Relaxed crystal structures

NbSe2Br2 (P-1), relaxed in PBE:
{"group": "P-1", "cell": {"a": 6.771, "b": 6.802, "c": 8.839, "alpha": 63.29, "beta": 68.12, "gamma": 60.2}, "sites": [["Nb", "2i", 0.1255, 0.2484, 0.0001], ["Se", "2i", 0.0625, 0.6288, 0.7173], ["Se", "2i", 0.2618, 0.4478, 0.1143], ["Br", "2i", 0.1521, 1.0074, 0.8013], ["Br", "2i", 0.4311, 0.8262, 0.1986]]}

NbSe2Cl2 (P-1), relaxed in PBE:
{"group": "P-1", "cell": {"a": 6.431, "b": 6.598, "c": 8.517, "alpha": 63.77, "beta": 69.16, "gamma": 60.87}, "sites": [["Nb", "2i", 0.1292, 0.2411, 0.0001], ["Se", "2i", 0.0669, 0.6322, 0.7089], ["Se", "2i", 0.2735, 0.4437, 0.1238], ["Cl", "2i", 0.1423, 0.0082, 0.8096], ["Cl", "2i", 0.4362, 0.835, 0.1905]]}

Na3NbSe4 (Pmn21), relaxed in PBE:
{"group": "Pmn2_1", "cell": {"a": 8.714, "b": 7.243, "c": 7.433}, "sites": [["Na", "4b", 0.2393, 0.1644, 0], ["Na", "2a", 0, 0.4019, 0.5622], ["Nb", "2a", 0, 0.7647, 0.9048], ["Se", "4b", 0.2238, 0.5841, 0.8293], ["Se", "2a", 0, 0.0377, 0.7155], ["Se", "2a", 0, 0.8743, 0.2097]]}

Na3NbSe4 (Cmc21), relaxed in PBE:
{"group": "Cmc2_1", "cell": {"a": 10.464, "b": 11.011, "c": 7.467}, "sites": [["Nb", "4a", 0, 0.2552, 0], ["Se", "4a", 0, 0.4122, 0.2304], ["Se", "4a", 0, 0.0549, 0.1363], ["Se", "8b", 0.1872, 0.278, 0.814], ["Na", "4a", 0, 0.2004, 0.4938], ["Na", "8b", 0.2202, 0.5342, 0.9984]]}
